Relaxed structures: P4/nmm InBi(001) on Fm-3m Cu(110)

3 cells of InBi(001) on 8 of Cu(110), with [110] along [001]; the film is strained by +3.7% and −2.2% in the plane and −1.5% along its normal. The learned potential PET-MAD placed the film on the substrate, for up to three pairs of terminations. DFT then relaxed up to 6 Å on each side of the interface, with the rest of the substrate held and the rest of the film rigid, and the same atoms of each slab alone.

The interface (18 Bi, 80 Cu and 18 In atoms), relaxed in r2SCAN+rVV10:
116
Lattice="0 7.1388 0 -10.0957 -3.5694 0 0 0 40.32" pbc="T T F"
Cu -8.83 -1.787 6.91
Cu -6.306 -1.787 6.91
Cu -8.83 1.783 6.91
Cu -6.306 1.783 6.91
Cu -3.782 1.783 6.91
Cu -1.258 1.783 6.91
Cu -3.782 5.352 6.91
Cu -1.258 5.352 6.91
Cu -10.092 -0.002 8.045
Cu -7.568 -0.002 8.045
Cu -5.044 -0.002 8.045
Cu -2.52 -0.002 8.045
Cu -10.092 3.568 8.045
Cu -7.568 3.568 8.045
Cu -5.044 3.568 8.045
Cu -2.52 3.568 8.045
Cu -8.829 -1.784 9.342
Cu -6.305 -1.785 9.342
Cu -8.829 1.785 9.342
Cu -6.305 1.785 9.342
Cu -3.781 1.785 9.342
Cu -1.257 1.785 9.342
Cu -3.781 5.354 9.342
Cu -1.257 5.354 9.342
Cu -10.094 -3.569 10.578
Cu -10.094 0 10.578
Cu -7.57 0 10.578
Cu -5.046 0 10.578
Cu -2.523 0 10.578
Cu -7.57 3.569 10.578
Cu -5.046 3.569 10.578
Cu -2.523 3.569 10.578
Cu -8.834 -1.785 11.816
Cu -6.31 -1.785 11.816
Cu -8.834 1.785 11.816
Cu -6.31 1.785 11.816
Cu -3.786 1.785 11.816
Cu -1.262 1.785 11.816
Cu -3.786 5.354 11.816
Cu -1.262 5.354 11.816
Cu -7.572 0 13.082
Cu -5.049 -0.001 13.082
Cu -2.526 -0.006 13.076
Cu -7.571 3.569 13.083
Cu -5.051 3.571 13.082
Cu -2.525 3.574 13.076
Cu 0.001 3.574 13.076
Cu -0.001 7.133 13.074
Cu -8.833 -1.787 14.323
Cu -6.314 -1.783 14.336
Cu -8.835 1.787 14.337
Cu -6.309 1.783 14.335
Cu -3.791 1.787 14.322
Cu -1.264 1.785 14.308
Cu -3.788 5.35 14.339
Cu -1.264 5.351 14.34
Cu -7.572 0.007 15.596
Cu -5.05 -0.009 15.596
Cu -2.523 0.002 15.579
Cu -0.008 0.002 15.574
Cu -7.572 3.562 15.599
Cu -5.055 3.578 15.597
Cu -2.523 3.565 15.583
Cu -0.004 3.565 15.582
Cu -8.813 -1.785 16.838
Cu -8.853 1.781 16.837
Cu -3.812 1.787 16.837
Cu -1.264 1.789 16.808
Cu -3.773 5.35 16.84
Cu -6.322 -1.784 16.867
Cu -6.305 1.786 16.864
Cu -1.267 5.348 16.879
Cu -0.004 0.05 18.039
Cu -2.525 0.056 18.045
Cu -7.567 -0.023 18.079
Cu -5.07 0.033 18.075
Cu -5.064 3.541 18.08
Cu -2.521 3.504 18.073
Cu -0.007 3.514 18.064
Cu -7.558 3.596 18.081
Bi -8.953 1.807 19.684
Bi -3.691 5.37 19.674
Bi -1.238 1.721 19.87
In -6.331 -0.037 20.416
In -6.299 3.516 20.428
In -9.624 -0.188 21.907
In -2.996 3.362 21.873
In -2.904 0.047 22.066
In -9.694 3.609 22.135
Bi -7.261 -1.838 22.721
Bi -5.341 1.703 22.724
Bi -1.297 5.111 23.68
Bi -7.995 1.658 24.775
Bi -1.265 1.658 24.775
Bi -4.63 5.227 24.775
In -9.683 -0.126 26.656
In -6.315 -0.127 26.66
In -2.953 -0.126 26.656
In -9.681 3.442 26.66
In -6.318 3.443 26.656
In -2.95 3.442 26.66
Bi -7.998 -1.908 28.54
Bi -4.633 1.661 28.54
Bi -1.268 5.231 28.54
Bi -7.991 1.646 29.818
Bi -1.26 1.646 29.818
Bi -4.625 5.215 29.818
In -9.692 -0.122 31.684
In -6.308 -0.126 31.685
In -2.962 -0.122 31.684
In -9.673 3.443 31.685
In -6.327 3.448 31.684
In -2.942 3.443 31.685
Bi -8.004 -1.893 33.456
Bi -4.639 1.677 33.456
Bi -1.273 5.246 33.456

The strained slab of P4/nmm InBi(001) alone (18 Bi and 18 In atoms), relaxed in r2SCAN+rVV10:
36
Lattice="0 7.1388 0 -10.0957 -3.5694 0 0 0 26.88" pbc="T T F"
Bi -7.993 1.664 6.554
Bi -1.262 1.665 6.556
Bi -4.626 5.231 6.554
In -9.685 -0.103 8.376
In -6.3 -0.103 8.357
In -2.955 -0.104 8.375
In -9.665 3.467 8.359
In -6.321 3.465 8.375
In -2.934 3.466 8.361
Bi -7.992 -1.861 10.263
Bi -4.627 1.707 10.262
Bi -1.262 5.278 10.264
Bi -7.989 1.673 11.557
Bi -1.259 1.673 11.557
Bi -4.624 5.243 11.557
In -9.678 -0.11 13.438
In -6.31 -0.112 13.442
In -2.947 -0.11 13.438
In -9.675 3.458 13.442
In -6.312 3.459 13.438
In -2.944 3.458 13.442
Bi -7.993 -1.892 15.322
Bi -4.628 1.677 15.322
Bi -1.262 5.246 15.322
Bi -7.985 1.661 16.6
Bi -1.255 1.661 16.6
Bi -4.62 5.231 16.6
In -9.687 -0.106 18.466
In -6.302 -0.111 18.467
In -2.956 -0.106 18.466
In -9.667 3.459 18.467
In -6.321 3.463 18.466
In -2.937 3.459 18.467
Bi -7.998 -1.877 20.238
Bi -4.633 1.692 20.238
Bi -1.268 5.262 20.238
